Relaxed point defects in Zr2SO3 (P21)

Each is one defect in a periodic cell, named by the atoms that it adds and removes. Nearby atoms may have rearranged, and its site needn't be the most stable one. Unless it was free, the lattice is the bulk crystal's, which may come from another functional.

N in place of one O atom (NO35S12Zr24, atomic moments summing to 0.7 μB), loosely relaxed in r2SCAN:
72
Lattice="5.9879 -5.8373 -5.6554 5.9879 5.8373 -5.6554 10.7128 0 4.6936" pbc="T T T"
Zr 14.432 -0.418 -9.573
O 10.278 -2.011 -8.902
O 10.315 0.945 -8.568
O 13.233 0.882 -8.397
Zr 9.12 -3.328 -7.705
Zr 9.091 2.498 -7.726
Zr 17.309 0.607 -7.344
Zr 11.757 0.605 -7.023
S 15.209 -0.892 -6.58
O 10.707 -3.662 -6.343
O 10.672 2.178 -6.35
S 9.644 -0.907 -6.249
O 17.992 -0.741 -5.927
S 13.453 2.05 -5.685
O 12.445 -0.726 -5.595
S 7.891 2.06 -5.379
S 7.93 -3.763 -5.322
O 6.86 -0.73 -5.296
O 6.859 5.111 -5.293
Zr 16.933 -2.319 -5.236
Zr 11.394 -2.308 -4.921
Zr 11.341 3.526 -4.928
Zr 5.782 -2.285 -4.592
Zr 19.58 -0.424 -4.562
Zr 5.788 3.537 -4.611
Zr 14.037 -0.416 -4.231
O 15.439 -2.012 -3.87
Zr 8.433 -0.382 -3.901
O 15.396 3.843 -3.936
O 18.365 -1.966 -3.698
O 15.482 0.97 -3.573
O 9.851 3.837 -3.56
N 9.858 -1.952 -3.516
O 12.815 -1.956 -3.366
O 18.406 0.896 -3.379
O 12.774 3.885 -3.375
O 4.256 -2.011 -3.252
O 9.908 1.021 -3.251
O 9.9 -4.903 -3.228
O 12.852 0.914 -3.066
O 7.217 3.88 -3.062
O 12.844 -4.937 -3.04
O 7.158 -1.943 -3.038
O 4.338 0.958 -2.916
Zr 14.256 -3.332 -2.697
O 7.265 0.951 -2.72
Zr 14.247 2.509 -2.718
Zr 8.644 -3.338 -2.39
Zr 8.684 2.52 -2.366
Zr 16.908 0.619 -2.017
Zr 11.347 0.623 -1.722
Zr 5.778 0.605 -1.373
O 15.848 -3.646 -1.328
O 15.83 2.197 -1.349
S 14.792 4.967 -1.268
S 14.782 -0.858 -1.249
S 9.244 -0.911 -1.056
O 10.244 -3.682 -0.992
O 10.267 2.168 -0.992
S 3.659 -0.873 -0.613
S 13.046 -3.79 -0.35
S 13.054 2.047 -0.362
O 11.982 -0.717 -0.263
O 6.458 -0.753 0.038
S 7.505 2.018 -0.004
Zr 10.938 -2.31 0.397
Zr 13.582 -0.41 1.102
Zr 8 -0.406 1.43
O 12.347 -1.96 1.954
O 9.491 0.951 2.097
O 12.427 0.924 2.301
Zr 10.919 0.621 3.643

N in place of one O atom (NO35S12Zr24, charge +2, atomic moments summing to 0.7 μB), loosely relaxed in r2SCAN:
72
Lattice="5.9879 -5.8373 -5.6554 5.9879 5.8373 -5.6554 10.7128 0 4.6936" pbc="T T T"
Zr 14.458 -0.473 -9.477
O 10.305 -1.945 -8.928
O 10.31 0.996 -8.565
O 13.236 0.911 -8.379
Zr 9.178 -3.281 -7.809
Zr 9.064 2.524 -7.687
Zr 17.342 0.603 -7.346
Zr 11.729 0.643 -7.01
S 15.215 -0.882 -6.57
O 10.758 -3.625 -6.464
O 10.675 2.232 -6.352
S 9.682 -0.8 -6.234
O 18.003 -0.733 -5.933
O 12.47 -0.736 -5.633
S 13.447 2.03 -5.62
S 7.892 2.066 -5.348
Zr 16.936 -2.303 -5.233
O 6.805 -0.716 -5.238
O 6.854 5.266 -5.208
S 8.278 -3.343 -5.143
Zr 11.485 -2.358 -5.016
Zr 11.333 3.537 -4.91
Zr 19.573 -0.367 -4.573
Zr 5.819 3.591 -4.625
Zr 5.752 -2.299 -4.522
N 9.399 -2.502 -4.219
Zr 14.028 -0.401 -4.22
O 15.415 -2.019 -3.872
Zr 8.356 -0.392 -3.883
O 15.395 3.864 -3.935
O 18.386 -1.917 -3.691
O 15.471 0.972 -3.549
O 9.863 3.794 -3.521
O 12.75 -2.014 -3.387
O 18.394 0.923 -3.365
O 12.768 3.899 -3.372
O 9.905 0.911 -3.251
O 9.878 -4.918 -3.172
O 4.227 -1.971 -3.202
O 12.855 -4.915 -3.051
O 7.107 -1.944 -2.965
O 4.351 0.939 -2.957
O 12.856 0.903 -3.026
O 7.222 3.851 -3.042
Zr 14.277 -3.321 -2.682
O 7.254 0.921 -2.742
Zr 14.244 2.526 -2.695
Zr 8.691 2.476 -2.375
Zr 8.603 -3.398 -2.261
Zr 16.89 0.624 -2.006
Zr 11.349 0.621 -1.689
Zr 5.762 0.568 -1.409
O 16.132 -3.71 -1.333
S 14.766 -0.927 -1.254
O 15.836 2.212 -1.333
S 14.769 4.94 -1.299
S 9.261 -0.971 -1.123
O 10.271 -3.681 -0.986
O 10.272 2.173 -1.002
S 3.629 -0.815 -0.535
S 13.101 -3.776 -0.346
S 13.06 2.05 -0.305
O 11.964 -0.7 -0.214
O 6.457 -0.77 0.012
S 7.512 1.988 -0.041
Zr 10.936 -2.312 0.417
Zr 13.57 -0.395 1.126
Zr 7.97 -0.414 1.397
O 12.312 -1.915 2.011
O 9.46 0.96 2.058
O 12.47 0.971 2.424
Zr 10.84 0.474 3.507

N in place of one O atom (NO35S12Zr24, charge +3), loosely relaxed in r2SCAN:
72
Lattice="5.9879 -5.8373 -5.6554 5.9879 5.8373 -5.6554 10.7128 0 4.6936" pbc="T T T"
O 10.329 -1.935 -8.928
O 13.41 0.949 -8.495
O 10.306 0.814 -8.426
Zr 9.107 2.452 -7.651
Zr 17.435 0.563 -7.386
Zr 11.936 0.665 -7.144
S 15.151 -0.875 -6.615
O 10.541 -3.685 -6.375
O 10.728 2.114 -6.333
S 9.125 -1.378 -6.029
O 17.992 -0.794 -5.997
O 12.161 -0.712 -5.675
S 13.526 2.053 -5.73
Zr 16.899 -2.323 -5.252
S 7.929 2.085 -5.345
O 6.899 5.325 -5.232
O 6.607 -0.474 -5.092
S 8.066 -2.96 -4.979
Zr 11.343 -2.362 -4.879
Zr 11.351 3.466 -4.906
Zr 5.54 -2.167 -4.723
Zr 5.858 3.655 -4.658
Zr 19.539 -0.391 -4.627
Zr 13.967 -0.354 -4.277
O 15.419 -1.952 -3.91
O 15.404 3.843 -3.892
O 18.386 -1.973 -3.78
Zr 8.392 -0.301 -3.771
Zr 8.554 5.347 -3.848
N 7.404 -2.3 -3.562
O 15.417 0.986 -3.55
O 9.897 3.772 -3.498
O 10.061 -1.934 -3.395
O 12.828 -1.93 -3.442
O 18.41 0.879 -3.351
O 12.778 3.898 -3.381
O 10.033 -4.89 -3.277
O 4.268 -2.012 -3.187
O 9.875 0.991 -3.211
O 12.894 -4.9 -3.086
O 12.772 0.962 -3.089
O 7.23 3.902 -3.057
O 4.368 0.871 -2.974
Zr 14.268 -3.3 -2.784
O 7.226 0.913 -2.661
Zr 14.218 2.529 -2.684
Zr 8.901 -3.371 -2.335
Zr 3.215 2.482 -2.349
Zr 8.666 2.523 -2.303
Zr 16.862 0.68 -1.996
Zr 11.317 0.567 -1.696
O 16.03 -3.634 -1.459
S 14.636 -0.827 -1.32
Zr 5.688 0.604 -1.317
O 15.84 2.275 -1.335
S 14.78 4.973 -1.299
S 9.158 -0.94 -0.989
O 10.251 2.125 -0.964
O 10.387 -3.756 -0.931
S 3.636 -0.901 -0.557
S 13.178 -3.813 -0.345
S 13.053 1.998 -0.304
O 11.926 -0.748 -0.195
O 6.418 -0.795 0.011
S 7.424 2.037 -0.012
Zr 10.937 -2.366 0.469
Zr 13.533 -0.463 1.145
Zr 7.993 -0.433 1.359
O 12.343 -1.996 2.015
O 9.488 0.955 1.988
O 12.486 0.927 2.44
Zr 10.81 0.529 3.496

N in place of one O atom (NO71S24Zr48, charge -1), relaxed in r2SCAN:
144
Lattice="-11.5548 0 5.976 5.1459 -11.6747 5.0142 5.1459 11.6747 5.0142" pbc="T T T"
Zr -3.105 -0.415 2.067
O -1.705 -2.011 2.419
O 1.226 -1.972 2.604
O 1.227 3.891 2.607
O -1.647 0.961 2.734
O 1.283 -4.93 2.926
O 1.29 0.893 2.939
O -4.285 0.906 3.243
Zr 2.691 -3.34 3.28
Zr 2.75 2.488 3.306
Zr -2.881 2.502 3.592
Zr -0.213 -5.222 4.284
Zr -0.212 0.62 4.287
Zr -5.781 0.619 4.607
O 4.279 8.035 4.648
O 4.275 -9.479 4.654
S 3.243 -6.699 4.738
O 4.279 -3.654 4.651
S 3.221 -0.896 4.721
N 4.263 2.166 4.674
S 3.23 5.011 4.728
O -1.289 -3.649 4.97
S -2.334 -0.865 5.048
O -1.3 2.195 4.958
S -2.333 4.974 5.042
O -6.858 2.191 5.286
S -7.897 -0.869 5.361
S 1.49 -9.621 5.636
S 1.487 -3.79 5.636
S 1.488 7.894 5.635
O 0.453 -6.568 5.71
O 0.443 -0.734 5.713
S 1.465 2.043 5.662
O 0.445 5.111 5.716
S -4.076 2.056 5.938
S -4.074 -3.782 5.957
O -5.119 -0.723 6.035
Zr 4.923 3.516 6.035
O -5.115 5.111 6.03
Zr 4.954 -8.134 6.085
Zr 4.95 -2.3 6.076
Zr 4.944 9.376 6.073
Zr -0.623 -8.138 6.39
Zr -0.633 -2.299 6.397
O -10.682 -0.729 6.351
Zr -0.631 3.535 6.393
Zr -6.19 -2.297 6.716
Zr -6.189 3.538 6.715
Zr 2.042 -6.253 7.079
Zr 2.037 -0.417 7.076
Zr 2.043 5.418 7.077
O 3.44 -7.846 7.435
Zr -3.522 -6.25 7.408
O 3.442 -2.01 7.436
Zr -3.539 -0.39 7.415
O 3.423 3.829 7.431
Zr -3.524 5.421 7.399
O 6.375 -1.962 7.636
O 6.394 3.886 7.627
Zr -9.096 -0.414 7.73
O -2.12 -7.847 7.753
O 3.498 -4.875 7.755
O -2.129 -1.999 7.758
O 3.492 0.95 7.765
O -2.128 3.828 7.753
O 3.498 6.801 7.758
O -2.126 9.662 7.753
O 0.806 -7.792 7.938
O 6.427 -4.919 7.942
O 0.805 -1.961 7.94
O 0.798 3.884 7.946
O 0.807 9.717 7.941
O 6.433 0.909 7.956
O -2.065 -4.869 8.073
O -7.697 -2.026 8.065
O -2.059 0.968 8.077
O -7.685 3.843 8.058
O -2.064 6.799 8.076
O -4.753 -7.792 8.262
O 0.864 -4.928 8.263
Zr 7.837 -3.331 8.293
O -4.759 -1.954 8.26
O -7.627 0.932 8.349
O 0.868 0.9 8.272
Zr 7.836 2.513 8.282
O -4.752 3.887 8.254
O 0.868 6.748 8.265
O -7.638 -4.886 8.398
O -4.701 -4.925 8.583
Zr 2.268 -3.332 8.612
O -4.687 0.943 8.573
Zr 2.266 2.507 8.603
O -4.696 6.745 8.58
Zr 2.269 8.342 8.616
Zr -3.3 -9.172 8.932
Zr -3.302 -3.326 8.934
Zr -3.299 8.339 8.938
Zr -3.305 2.505 8.955
Zr 4.932 -5.22 9.302
Zr 4.928 0.619 9.302
Zr -0.636 -5.217 9.623
Zr -0.631 0.62 9.622
Zr -0.63 6.456 9.624
S 8.382 -0.863 9.748
Zr -6.205 -5.221 9.942
Zr -6.198 6.456 9.948
O 3.854 -3.648 9.984
Zr -6.238 0.635 9.953
O 3.855 2.193 9.979
S 2.816 -0.87 10.068
S 2.819 4.975 10.066
O -1.712 -3.645 10.303
O -1.688 2.197 10.299
O -1.707 8.027 10.304
S -2.75 -6.702 10.375
S -2.754 -0.865 10.381
S -2.736 4.975 10.379
O 5.595 -0.728 10.728
S 1.068 -3.783 10.966
O 0.028 -0.731 11.05
S 1.078 2.05 10.972
O 0.041 5.112 11.051
S -4.5 -9.62 11.278
S -4.496 -3.78 11.285
S -4.441 2.045 11.315
O -5.514 5.101 11.333
S -4.497 7.893 11.285
O -5.531 -6.565 11.366
Zr 4.521 -2.3 11.408
O -5.548 -0.725 11.4
Zr -1.048 -2.303 11.732
Zr -1.04 3.541 11.728
Zr 1.617 -0.416 12.418
Zr -3.952 -6.26 12.749
Zr -3.959 -0.407 12.739
Zr -3.962 5.413 12.727
O -2.547 -2.007 13.087
O 3.078 0.959 13.087
O -2.526 3.843 13.096
O 0.387 -1.96 13.276
O -2.488 -4.873 13.408
O -2.483 0.957 13.416
O 0.443 0.908 13.596
Zr -1.061 0.623 14.959

N in place of one O atom (NO71S24Zr48, charge +1), relaxed in r2SCAN:
144
Lattice="-11.5548 0 5.976 5.1459 -11.6747 5.0142 5.1459 11.6747 5.0142" pbc="T T T"
Zr -3.107 -0.413 2.049
O -1.706 -2.015 2.391
O 1.229 -1.947 2.582
O 1.241 3.848 2.559
O -1.637 0.959 2.724
O 1.294 -4.911 2.933
O 1.273 0.925 2.879
O -4.274 0.915 3.228
Zr 2.669 2.537 3.203
Zr 2.696 -3.316 3.282
Zr -2.855 2.509 3.574
Zr -0.213 -5.21 4.286
Zr -0.189 0.61 4.259
O 4.279 -9.511 4.627
O 4.278 -3.668 4.649
Zr -5.786 0.626 4.57
S 3.242 -6.715 4.698
S 3.223 -0.918 4.742
S 3.278 4.834 4.696
O 4.272 7.973 4.657
O -1.228 2.188 4.946
O -1.291 -3.64 4.961
S -2.315 -0.869 5.004
S -2.313 4.972 5.019
O -6.851 2.194 5.269
S -7.904 -0.853 5.359
S 1.493 -9.628 5.628
S 1.493 -3.776 5.629
S 1.639 2.038 5.575
S 1.491 7.872 5.629
O 0.458 -6.561 5.701
O 0.448 -0.709 5.718
O 0.48 5.093 5.672
S -4.049 2.07 5.907
Zr 4.935 -8.151 6.034
S -4.085 -3.758 5.952
O -5.111 -0.727 5.98
Zr 4.921 -2.356 6.112
Zr 4.937 9.352 6.051
Zr 4.939 3.552 6.197
O -10.699 -0.744 6.319
Zr -0.624 -8.126 6.396
Zr -0.619 -2.292 6.384
Zr -0.598 3.54 6.365
Zr -6.2 -2.279 6.688
Zr -6.173 3.555 6.67
Zr 2.048 -6.239 7.065
Zr 2.035 -0.401 7.092
Zr 2.028 5.436 7.076
Zr -3.501 -0.402 7.322
O 3.46 -7.837 7.409
Zr -3.541 -6.237 7.399
Zr -3.521 5.458 7.363
O 3.435 -1.989 7.461
O 3.406 3.863 7.496
O -2.136 -7.841 7.742
O 3.508 -4.852 7.734
O -2.135 -1.992 7.735
O 6.36 -2.004 7.653
Zr -9.127 -0.416 7.689
O -2.108 3.855 7.709
O 6.38 3.889 7.664
O 3.5 6.798 7.747
O -2.132 9.683 7.746
O 3.473 0.987 7.786
O 0.827 -7.792 7.922
O 6.445 -4.971 7.943
O 0.799 -1.948 7.938
O 6.4 0.929 7.912
O 0.795 3.885 7.92
O 0.809 9.718 7.923
O -2.047 0.965 8.03
O -7.683 3.821 8.028
O -2.083 -4.85 8.062
O -7.663 -1.949 8.093
O -2.069 6.823 8.059
O -4.784 -7.786 8.249
O 0.839 0.939 8.245
O -4.752 3.911 8.212
O 0.869 -4.923 8.251
Zr 7.842 -3.37 8.295
O -4.793 -1.88 8.276
Zr 7.824 2.492 8.312
O 0.863 6.747 8.261
O -7.628 -4.858 8.383
O -7.627 6.763 8.401
O -4.678 0.919 8.456
O -7.671 0.965 8.458
O -4.707 -4.896 8.57
Zr 2.261 -3.323 8.614
Zr 2.243 2.517 8.646
O -4.703 6.757 8.568
Zr 2.27 8.345 8.602
Zr -3.29 2.522 8.826
Zr -3.31 -9.158 8.92
Zr -3.313 -3.301 8.927
Zr -3.309 8.358 8.925
Zr 4.924 -5.215 9.29
Zr 4.916 0.629 9.307
Zr -0.647 -5.199 9.595
Zr -0.666 0.63 9.615
Zr -0.648 6.467 9.616
S 8.372 -0.89 9.711
Zr -6.145 0.275 9.733
Zr -6.196 -5.224 9.93
Zr -6.18 6.42 9.942
O 3.852 -3.64 9.978
O 3.839 2.194 10.009
S 2.801 -0.854 10.061
S 2.805 4.992 10.078
O -1.722 -3.628 10.282
O -1.824 2.162 10.321
O -1.719 8.042 10.291
S -2.751 -6.697 10.351
S -2.781 -0.855 10.393
S -2.762 4.982 10.361
O 5.592 -0.733 10.712
N -6.406 1.983 10.825
O 0.042 -6.549 11.002
S 1.062 -3.771 10.96
O 0.015 -0.722 11.024
S 1.022 2.068 10.953
O 0.015 5.123 11.041
S -4.649 2.03 11.115
S -4.494 -9.642 11.264
O -5.532 -6.587 11.338
S -4.492 -3.809 11.294
S -4.489 7.892 11.28
Zr 4.513 -2.297 11.403
O -5.537 -0.817 11.391
O -5.541 5.117 11.415
Zr -1.055 -2.295 11.716
Zr -1.068 3.545 11.703
Zr 1.606 -0.408 12.397
Zr -3.937 -6.246 12.688
Zr -3.941 5.441 12.745
Zr -3.979 -0.466 12.776
O -2.594 3.786 13.037
O -2.553 -2.038 13.084
O 3.062 0.973 13.069
O 0.376 -1.942 13.262
O -2.534 0.957 13.376
O 0.428 0.92 13.572
Zr -1.067 0.594 14.918
